Relaxed structures from a DFT study of Co(CO)3 adsorbed on Si-terminated CoSi2(111) precovered with 2.7 O per nm²

They can include metastable forms and reference structures, such as a clean host or a free molecule. Learned potentials proposed many of the starting structures, and made any amorphous part.

A slab (C3Co37O6Si72), relaxed in rev-vdW-DF2 with the first 54 atoms held:
118
Lattice="11.3475 0 0 -5.6737 9.8272 0 0 0 27.5" pbc="T T F"
Si 0 2.184 6
Si 3.783 2.184 6
Si 7.565 2.184 6
Si -1.891 5.46 6
Si 1.891 5.46 6
Si 5.674 5.46 6
Si -3.782 8.735 6
Si 0 8.735 6
Si 3.783 8.735 6
Co 1.891 1.092 6.772
Co 5.674 1.092 6.772
Co 9.456 1.092 6.772
Co 0 4.368 6.772
Co 3.783 4.368 6.772
Co 7.565 4.368 6.772
Co -1.891 7.643 6.772
Co 1.891 7.643 6.772
Co 5.674 7.643 6.772
Si 0 0 7.544
Si 3.783 0 7.544
Si 7.565 0 7.544
Si -1.891 3.276 7.544
Si 1.891 3.276 7.544
Si 5.674 3.276 7.544
Si -3.783 6.552 7.544
Si 0 6.552 7.544
Si 3.783 6.552 7.544
Si 1.891 1.092 9.088
Si 5.674 1.092 9.088
Si 9.456 1.092 9.088
Si 0 4.368 9.088
Si 3.783 4.368 9.088
Si 7.565 4.368 9.088
Si -1.891 7.643 9.088
Si 1.891 7.643 9.088
Si 5.674 7.643 9.088
Co 0 0 9.861
Co 3.783 0 9.861
Co 7.565 0 9.861
Co -1.891 3.276 9.861
Co 1.891 3.276 9.861
Co 5.674 3.276 9.861
Co -3.783 6.552 9.861
Co 0 6.552 9.861
Co 3.783 6.552 9.861
Si 0 2.184 10.633
Si 3.783 2.184 10.633
Si 7.565 2.184 10.633
Si -1.891 5.46 10.633
Si 1.891 5.46 10.633
Si 5.674 5.46 10.633
Si -3.782 8.735 10.633
Si 0 8.735 10.633
Si 3.783 8.735 10.633
Si -1.86 3.24 12.193
Si 1.91 3.241 12.195
Si 5.697 3.247 12.2
Si 0.026 6.531 12.177
Si -3.774 6.558 12.192
Si 3.831 6.559 12.191
Si -5.645 9.8 12.201
Si -1.872 9.812 12.182
Si 1.924 9.816 12.179
Co -1.894 5.448 12.907
Co 1.941 5.451 12.903
Co 0.022 8.716 12.908
Co 0.022 2.13 12.964
Co 3.784 2.157 12.951
Co 7.603 2.16 12.951
Co 5.697 5.442 12.955
Co -3.754 8.742 12.967
Co 3.801 8.745 12.961
Si 0.02 4.358 13.599
Si 5.691 1.072 13.709
Si 3.796 4.35 13.725
Si 7.589 4.351 13.73
Si -1.869 7.624 13.707
Si 1.907 7.626 13.706
Si 5.691 7.643 13.726
Si 1.9 1.081 13.825
Si 9.482 1.083 13.826
Si 3.821 2.159 15.234
Si 7.569 2.157 15.235
Si -1.875 5.469 15.219
Si 1.925 5.471 15.214
Si 0.022 8.709 15.159
Si 0.027 2.127 15.307
Si 5.699 5.419 15.275
Si -3.721 8.721 15.283
Si 3.765 8.722 15.279
Co 0.026 4.354 15.805
Co 5.692 1.073 15.977
Co 3.769 4.315 16.047
Co -1.831 7.633 16.036
Co 1.872 7.633 16.034
Co 5.696 7.618 16.018
Co 7.625 4.311 16.052
Co 1.956 1.099 16.216
Co 9.446 1.11 16.211
Si 5.692 3.31 16.677
Si -3.745 6.513 16.686
Si 3.779 6.514 16.683
Si 5.688 9.771 16.668
Si -1.741 3.41 16.793
Si 1.785 3.41 16.791
Si 0.019 6.402 16.757
Si -1.533 9.419 17.307
Si 1.567 9.425 17.297
O 3.01 0.62 17.797
O 8.369 0.631 17.783
O 5.69 0.074 17.898
Co 0.015 4.403 18.365
C 0.014 2.794 19.146
C -1.36 5.212 19.149
C 1.392 5.207 19.154
O 0.013 1.811 19.743
O -2.2 5.718 19.754
O 2.233 5.712 19.759

A slab (C3Co37O6Si72), relaxed in rev-vdW-DF2 with the first 54 atoms held:
118
Lattice="11.3475 0 0 -5.6737 9.8272 0 0 0 27.5" pbc="T T F"
Si 0 2.184 6
Si 3.783 2.184 6
Si 7.565 2.184 6
Si -1.891 5.46 6
Si 1.891 5.46 6
Si 5.674 5.46 6
Si -3.782 8.735 6
Si 0 8.735 6
Si 3.783 8.735 6
Co 1.891 1.092 6.772
Co 5.674 1.092 6.772
Co 9.456 1.092 6.772
Co 0 4.368 6.772
Co 3.783 4.368 6.772
Co 7.565 4.368 6.772
Co -1.891 7.643 6.772
Co 1.891 7.643 6.772
Co 5.674 7.643 6.772
Si 0 0 7.544
Si 3.783 0 7.544
Si 7.565 0 7.544
Si -1.891 3.276 7.544
Si 1.891 3.276 7.544
Si 5.674 3.276 7.544
Si -3.783 6.552 7.544
Si 0 6.552 7.544
Si 3.783 6.552 7.544
Si 1.891 1.092 9.088
Si 5.674 1.092 9.088
Si 9.456 1.092 9.088
Si 0 4.368 9.088
Si 3.783 4.368 9.088
Si 7.565 4.368 9.088
Si -1.891 7.643 9.088
Si 1.891 7.643 9.088
Si 5.674 7.643 9.088
Co 0 0 9.861
Co 3.783 0 9.861
Co 7.565 0 9.861
Co -1.891 3.276 9.861
Co 1.891 3.276 9.861
Co 5.674 3.276 9.861
Co -3.783 6.552 9.861
Co 0 6.552 9.861
Co 3.783 6.552 9.861
Si 0 2.184 10.633
Si 3.783 2.184 10.633
Si 7.565 2.184 10.633
Si -1.891 5.46 10.633
Si 1.891 5.46 10.633
Si 5.674 5.46 10.633
Si -3.782 8.735 10.633
Si 0 8.735 10.633
Si 3.783 8.735 10.633
Si -1.849 3.241 12.201
Si 1.901 3.247 12.201
Si 5.702 3.248 12.196
Si -3.757 6.549 12.187
Si 0.03 6.53 12.179
Si 3.809 6.55 12.19
Si -5.655 9.814 12.202
Si -1.866 9.814 12.178
Si 1.937 9.815 12.178
Co 3.784 2.159 12.947
Co 7.607 2.154 12.944
Co -1.867 5.438 12.923
Co 1.914 5.442 12.929
Co 5.696 5.449 12.936
Co -3.761 8.743 12.948
Co 0.039 8.726 12.898
Co 0.025 2.145 12.985
Co 3.8 8.732 12.961
Si 5.696 1.076 13.706
Si 0.015 4.348 13.707
Si 3.798 4.361 13.71
Si 7.588 4.351 13.689
Si -1.86 7.636 13.666
Si 1.902 7.625 13.716
Si 5.694 7.641 13.723
Si 1.905 1.074 13.809
Si 9.481 1.072 13.814
Si 3.824 2.193 15.222
Si 7.556 2.161 15.234
Si -1.862 5.482 15.228
Si 1.907 5.456 15.241
Si -3.744 8.705 15.249
Si 0.033 8.713 15.152
Si 0.048 2.116 15.317
Si 5.691 5.446 15.252
Si 3.774 8.69 15.274
Co -1.828 7.697 15.948
Co 5.684 1.085 15.98
Co 0.017 4.338 16.008
Co 3.789 4.343 16.023
Co 7.595 4.349 15.982
Co 1.858 7.611 16.048
Co 5.716 7.611 16.029
Co 1.994 1.063 16.202
Co 9.47 1.071 16.186
Si -1.869 3.326 16.614
Si 5.703 3.316 16.644
Si 1.887 3.342 16.689
Si 3.792 6.526 16.695
Si 5.708 9.759 16.677
Si -3.668 6.534 16.75
Si -0.061 6.492 16.799
Si 1.583 9.422 17.268
Si -1.521 9.304 17.493
O 3.09 0.656 17.75
O 8.39 0.613 17.758
O 5.723 0.1 17.864
Co -1.873 7.212 18.522
C -2.089 5.528 19.083
C -3.25 8.004 19.343
C -0.473 7.606 19.536
O -2.2 4.51 19.607
O -4.104 8.484 19.944
O 0.389 7.819 20.269

A slab (C3Co37O6Si72), relaxed in rev-vdW-DF2 with the first 54 atoms held:
118
Lattice="11.3475 0 0 -5.6737 9.8272 0 0 0 27.5" pbc="T T F"
Si 0 2.184 6
Si 3.783 2.184 6
Si 7.565 2.184 6
Si -1.891 5.46 6
Si 1.891 5.46 6
Si 5.674 5.46 6
Si -3.782 8.735 6
Si 0 8.735 6
Si 3.783 8.735 6
Co 1.891 1.092 6.772
Co 5.674 1.092 6.772
Co 9.456 1.092 6.772
Co 0 4.368 6.772
Co 3.783 4.368 6.772
Co 7.565 4.368 6.772
Co -1.891 7.643 6.772
Co 1.891 7.643 6.772
Co 5.674 7.643 6.772
Si 0 0 7.544
Si 3.783 0 7.544
Si 7.565 0 7.544
Si -1.891 3.276 7.544
Si 1.891 3.276 7.544
Si 5.674 3.276 7.544
Si -3.783 6.552 7.544
Si 0 6.552 7.544
Si 3.783 6.552 7.544
Si 1.891 1.092 9.088
Si 5.674 1.092 9.088
Si 9.456 1.092 9.088
Si 0 4.368 9.088
Si 3.783 4.368 9.088
Si 7.565 4.368 9.088
Si -1.891 7.643 9.088
Si 1.891 7.643 9.088
Si 5.674 7.643 9.088
Co 0 0 9.861
Co 3.783 0 9.861
Co 7.565 0 9.861
Co -1.891 3.276 9.861
Co 1.891 3.276 9.861
Co 5.674 3.276 9.861
Co -3.783 6.552 9.861
Co 0 6.552 9.861
Co 3.783 6.552 9.861
Si 0 2.184 10.633
Si 3.783 2.184 10.633
Si 7.565 2.184 10.633
Si -1.891 5.46 10.633
Si 1.891 5.46 10.633
Si 5.674 5.46 10.633
Si -3.782 8.735 10.633
Si 0 8.735 10.633
Si 3.783 8.735 10.633
Si -1.85 3.241 12.2
Si 1.9 3.247 12.201
Si 5.701 3.248 12.196
Si -3.758 6.55 12.187
Si 0.029 6.531 12.179
Si 3.808 6.55 12.19
Si -5.656 9.814 12.202
Si -1.867 9.814 12.178
Si 1.936 9.815 12.178
Co 3.783 2.159 12.947
Co 7.606 2.154 12.944
Co -1.868 5.438 12.923
Co 1.913 5.442 12.929
Co 5.696 5.45 12.936
Co -3.762 8.743 12.947
Co 0.038 8.726 12.898
Co 0.024 2.145 12.985
Co 3.799 8.732 12.961
Si 5.695 1.076 13.706
Si 0.014 4.348 13.707
Si 3.797 4.361 13.71
Si 7.587 4.351 13.689
Si -1.861 7.636 13.666
Si 1.901 7.625 13.716
Si 5.693 7.641 13.722
Si 1.904 1.074 13.809
Si 9.48 1.072 13.814
Si 3.824 2.192 15.221
Si 7.555 2.161 15.233
Si -1.863 5.482 15.228
Si 1.906 5.456 15.241
Si -3.746 8.705 15.249
Si 0.032 8.713 15.152
Si 0.046 2.117 15.316
Si 5.689 5.446 15.252
Si 3.772 8.69 15.273
Co -1.829 7.697 15.947
Co 5.683 1.085 15.98
Co 0.015 4.338 16.009
Co 3.788 4.342 16.023
Co 7.593 4.349 15.982
Co 1.855 7.61 16.049
Co 5.714 7.611 16.027
Co 1.992 1.064 16.202
Co 9.469 1.071 16.186
Si -1.871 3.326 16.615
Si 5.701 3.316 16.645
Si 1.885 3.343 16.689
Si -3.67 6.534 16.748
Si 3.79 6.526 16.694
Si 5.707 9.76 16.675
Si -0.063 6.492 16.8
Si 1.582 9.42 17.271
Si -1.522 9.306 17.49
O 3.091 0.66 17.747
O 8.388 0.612 17.759
O 5.722 0.1 17.864
Co -1.886 7.216 18.522
C -2.1 5.534 19.088
C -3.274 8.009 19.323
C -0.493 7.62 19.542
O -2.213 4.518 19.616
O -4.139 8.492 19.905
O 0.365 7.841 20.278

A slab (C3Co37O6Si72), relaxed in rev-vdW-DF2 with the first 54 atoms held:
118
Lattice="11.3475 0 0 -5.6737 9.8272 0 0 0 27.5" pbc="T T F"
Si 0 2.184 6
Si 3.783 2.184 6
Si 7.565 2.184 6
Si -1.891 5.46 6
Si 1.891 5.46 6
Si 5.674 5.46 6
Si -3.782 8.735 6
Si 0 8.735 6
Si 3.783 8.735 6
Co 1.891 1.092 6.772
Co 5.674 1.092 6.772
Co 9.456 1.092 6.772
Co 0 4.368 6.772
Co 3.783 4.368 6.772
Co 7.565 4.368 6.772
Co -1.891 7.643 6.772
Co 1.891 7.643 6.772
Co 5.674 7.643 6.772
Si 0 0 7.544
Si 3.783 0 7.544
Si 7.565 0 7.544
Si -1.891 3.276 7.544
Si 1.891 3.276 7.544
Si 5.674 3.276 7.544
Si -3.783 6.552 7.544
Si 0 6.552 7.544
Si 3.783 6.552 7.544
Si 1.891 1.092 9.088
Si 5.674 1.092 9.088
Si 9.456 1.092 9.088
Si 0 4.368 9.088
Si 3.783 4.368 9.088
Si 7.565 4.368 9.088
Si -1.891 7.643 9.088
Si 1.891 7.643 9.088
Si 5.674 7.643 9.088
Co 0 0 9.861
Co 3.783 0 9.861
Co 7.565 0 9.861
Co -1.891 3.276 9.861
Co 1.891 3.276 9.861
Co 5.674 3.276 9.861
Co -3.783 6.552 9.861
Co 0 6.552 9.861
Co 3.783 6.552 9.861
Si 0 2.184 10.633
Si 3.783 2.184 10.633
Si 7.565 2.184 10.633
Si -1.891 5.46 10.633
Si 1.891 5.46 10.633
Si 5.674 5.46 10.633
Si -3.782 8.735 10.633
Si 0 8.735 10.633
Si 3.783 8.735 10.633
Si -1.844 3.241 12.196
Si 5.693 3.24 12.19
Si 1.904 3.25 12.205
Si 0.047 6.54 12.184
Si -3.755 6.551 12.184
Si 3.795 6.56 12.19
Si -5.646 9.819 12.207
Si -1.872 9.815 12.182
Si 1.924 9.802 12.175
Co 7.605 2.134 12.93
Co 1.919 5.439 12.942
Co -1.842 5.451 12.905
Co 5.674 5.452 12.913
Co 0.022 8.728 12.917
Co 0.027 2.152 12.991
Co 3.782 2.161 12.952
Co -3.757 8.735 12.963
Co 3.8 8.745 12.96
Si 7.588 4.351 13.593
Si 5.694 1.084 13.725
Si 0.018 4.351 13.731
Si 3.801 4.353 13.723
Si -1.865 7.628 13.705
Si 1.905 7.632 13.708
Si 5.687 7.638 13.71
Si 1.902 1.076 13.824
Si 9.482 1.085 13.823
Si 3.813 2.169 15.232
Si 7.575 2.168 15.224
Si 5.687 5.445 15.226
Si -1.841 5.474 15.215
Si 0.013 8.736 15.167
Si 0.039 2.132 15.335
Si 1.919 5.439 15.254
Si -3.729 8.712 15.273
Si 3.784 8.727 15.275
Co 7.61 4.372 15.805
Co 5.681 1.124 16.005
Co 0.008 4.332 16.05
Co 3.821 4.313 16.05
Co -1.847 7.641 16.032
Co 1.886 7.63 16.026
Co 5.71 7.615 16.005
Co 1.973 1.067 16.218
Co 9.478 1.113 16.202
Si 1.897 3.357 16.722
Si 7.599 6.441 16.741
Si 0.012 6.507 16.68
Si 3.798 6.516 16.673
Si 5.693 9.751 16.669
Si -1.969 3.419 16.795
Si 5.826 3.383 16.755
Si 1.556 9.451 17.247
Si -1.525 9.422 17.3
O 8.37 0.641 17.742
O 3.009 0.599 17.814
O 5.695 0.083 17.899
Co 7.573 4.425 18.344
C -2.363 5.17 19.128
C 6.227 5.315 19.093
C 7.414 2.908 19.293
O -1.506 5.644 19.736
O 5.402 5.853 19.691
O 7.268 2.089 20.085

A slab (C3Co37O6Si72), relaxed in rev-vdW-DF2 with the first 54 atoms held:
118
Lattice="11.3475 0 0 -5.6737 9.8272 0 0 0 27.5" pbc="T T F"
Si 0 2.184 6
Si 3.783 2.184 6
Si 7.565 2.184 6
Si -1.891 5.46 6
Si 1.891 5.46 6
Si 5.674 5.46 6
Si -3.782 8.735 6
Si 0 8.735 6
Si 3.783 8.735 6
Co 1.891 1.092 6.772
Co 5.674 1.092 6.772
Co 9.456 1.092 6.772
Co 0 4.368 6.772
Co 3.783 4.368 6.772
Co 7.565 4.368 6.772
Co -1.891 7.643 6.772
Co 1.891 7.643 6.772
Co 5.674 7.643 6.772
Si 0 0 7.544
Si 3.783 0 7.544
Si 7.565 0 7.544
Si -1.891 3.276 7.544
Si 1.891 3.276 7.544
Si 5.674 3.276 7.544
Si -3.783 6.552 7.544
Si 0 6.552 7.544
Si 3.783 6.552 7.544
Si 1.891 1.092 9.088
Si 5.674 1.092 9.088
Si 9.456 1.092 9.088
Si 0 4.368 9.088
Si 3.783 4.368 9.088
Si 7.565 4.368 9.088
Si -1.891 7.643 9.088
Si 1.891 7.643 9.088
Si 5.674 7.643 9.088
Co 0 0 9.861
Co 3.783 0 9.861
Co 7.565 0 9.861
Co -1.891 3.276 9.861
Co 1.891 3.276 9.861
Co 5.674 3.276 9.861
Co -3.783 6.552 9.861
Co 0 6.552 9.861
Co 3.783 6.552 9.861
Si 0 2.184 10.633
Si 3.783 2.184 10.633
Si 7.565 2.184 10.633
Si -1.891 5.46 10.633
Si 1.891 5.46 10.633
Si 5.674 5.46 10.633
Si -3.782 8.735 10.633
Si 0 8.735 10.633
Si 3.783 8.735 10.633
Si -1.858 3.249 12.193
Si 1.904 3.253 12.195
Si 5.696 3.257 12.196
Si 0.023 6.527 12.179
Si -3.76 6.552 12.192
Si 3.808 6.552 12.191
Si -5.65 9.816 12.191
Si -1.877 9.821 12.176
Si 1.922 9.821 12.173
Co 3.786 2.168 12.949
Co 7.599 2.167 12.949
Co -1.869 5.438 12.933
Co 1.912 5.44 12.934
Co 5.695 5.448 12.937
Co 0.019 8.721 12.901
Co 0.022 2.155 12.954
Co -3.759 8.744 12.964
Co 3.8 8.743 12.961
Si 5.689 1.079 13.69
Si 0.015 4.347 13.71
Si 3.797 4.353 13.72
Si 7.585 4.353 13.722
Si -1.871 7.631 13.69
Si 1.902 7.633 13.687
Si 5.69 7.649 13.723
Si 1.907 1.081 13.793
Si 9.476 1.083 13.79
Si 0.016 8.708 15.142
Si 0.023 2.115 15.239
Si 3.81 2.169 15.244
Si 7.569 2.166 15.245
Si -1.873 5.473 15.237
Si 1.913 5.476 15.235
Si 5.692 5.453 15.239
Si -3.745 8.73 15.274
Si 3.775 8.731 15.273
Co 5.687 1.066 15.948
Co 0.019 4.316 16.021
Co 3.804 4.366 16.035
Co 7.578 4.366 16.035
Co -1.852 7.649 16.014
Co 1.88 7.65 16.011
Co 5.688 7.606 16.016
Co 1.898 1.116 16.164
Co 9.495 1.124 16.157
Si 5.69 3.295 16.648
Si -1.897 3.352 16.639
Si 1.927 3.351 16.637
Si -3.75 6.542 16.693
Si 0.012 6.526 16.655
Si 3.773 6.542 16.693
Si 5.689 9.735 16.717
Si 1.556 9.476 17.237
Si -1.533 9.465 17.252
O 2.958 0.582 17.78
O 8.415 0.592 17.765
O 5.685 0.082 17.886
Co 0.015 2.236 17.959
C 0.009 0.443 18.645
C -1.301 2.736 19.038
C 1.342 2.718 19.033
O 5.679 9.742 19.692
O 2.067 2.975 19.89
O 9.329 3.001 19.898

A slab (Co36O3Si72), relaxed in rev-vdW-DF2 with the first 54 atoms held:
111
Lattice="11.3475 0 0 -5.6737 9.8272 0 0 0 27.5" pbc="T T F"
Si 0 2.184 6
Si 3.783 2.184 6
Si 7.565 2.184 6
Si -1.891 5.46 6
Si 1.891 5.46 6
Si 5.674 5.46 6
Si -3.782 8.735 6
Si 0 8.735 6
Si 3.783 8.735 6
Co 1.891 1.092 6.772
Co 5.674 1.092 6.772
Co 9.456 1.092 6.772
Co 0 4.368 6.772
Co 3.783 4.368 6.772
Co 7.565 4.368 6.772
Co -1.891 7.643 6.772
Co 1.891 7.643 6.772
Co 5.674 7.643 6.772
Si 0 0 7.544
Si 3.783 0 7.544
Si 7.565 0 7.544
Si -1.891 3.276 7.544
Si 1.891 3.276 7.544
Si 5.674 3.276 7.544
Si -3.783 6.552 7.544
Si 0 6.552 7.544
Si 3.783 6.552 7.544
Si 1.891 1.092 9.088
Si 5.674 1.092 9.088
Si 9.456 1.092 9.088
Si 0 4.368 9.088
Si 3.783 4.368 9.088
Si 7.565 4.368 9.088
Si -1.891 7.643 9.088
Si 1.891 7.643 9.088
Si 5.674 7.643 9.088
Co 0 0 9.861
Co 3.783 0 9.861
Co 7.565 0 9.861
Co -1.891 3.276 9.861
Co 1.891 3.276 9.861
Co 5.674 3.276 9.861
Co -3.783 6.552 9.861
Co 0 6.552 9.861
Co 3.783 6.552 9.861
Si 0 2.184 10.633
Si 3.783 2.184 10.633
Si 7.565 2.184 10.633
Si -1.891 5.46 10.633
Si 1.891 5.46 10.633
Si 5.674 5.46 10.633
Si -3.782 8.735 10.633
Si 0 8.735 10.633
Si 3.783 8.735 10.633
Si -1.848 3.245 12.2
Si 1.903 3.247 12.199
Si 5.699 3.249 12.197
Si -3.757 6.549 12.19
Si 0.027 6.524 12.182
Si 3.813 6.551 12.189
Si -5.644 9.82 12.2
Si -1.871 9.816 12.177
Si 1.925 9.819 12.175
Co 3.783 2.159 12.947
Co 7.607 2.161 12.947
Co -1.87 5.438 12.927
Co 1.919 5.44 12.925
Co 5.697 5.447 12.936
Co 0.023 8.717 12.899
Co 3.803 8.745 12.948
Co 0.025 2.15 12.988
Co -3.753 8.742 12.953
Si 5.693 1.076 13.695
Si 0.02 4.352 13.712
Si 3.8 4.352 13.705
Si 7.586 4.352 13.709
Si -1.868 7.628 13.691
Si 1.909 7.63 13.687
Si 5.692 7.644 13.706
Si 1.905 1.079 13.815
Si 9.484 1.081 13.815
Si 0.021 8.711 15.139
Si 3.813 2.168 15.235
Si 7.577 2.161 15.239
Si -1.863 5.466 15.234
Si 1.916 5.466 15.229
Si 5.699 5.45 15.248
Si 0.032 2.13 15.323
Si -3.737 8.719 15.257
Si 3.78 8.722 15.256
Co 5.689 1.075 15.959
Co 0.028 4.349 16.017
Co 3.794 4.345 16.016
Co 7.602 4.344 16.019
Co -1.845 7.648 16.011
Co 1.887 7.647 16.006
Co 5.696 7.63 16.001
Co 1.96 1.074 16.213
Co 9.458 1.086 16.205
Si 5.695 3.306 16.633
Si -1.854 3.349 16.684
Si 1.897 3.349 16.692
Si -3.753 6.531 16.678
Si 0.019 6.518 16.665
Si 3.788 6.532 16.675
Si 5.695 9.766 16.676
Si 1.558 9.465 17.234
Si -1.53 9.447 17.264
O 2.991 0.591 17.809
O 8.386 0.609 17.778
O 5.689 0.079 17.877
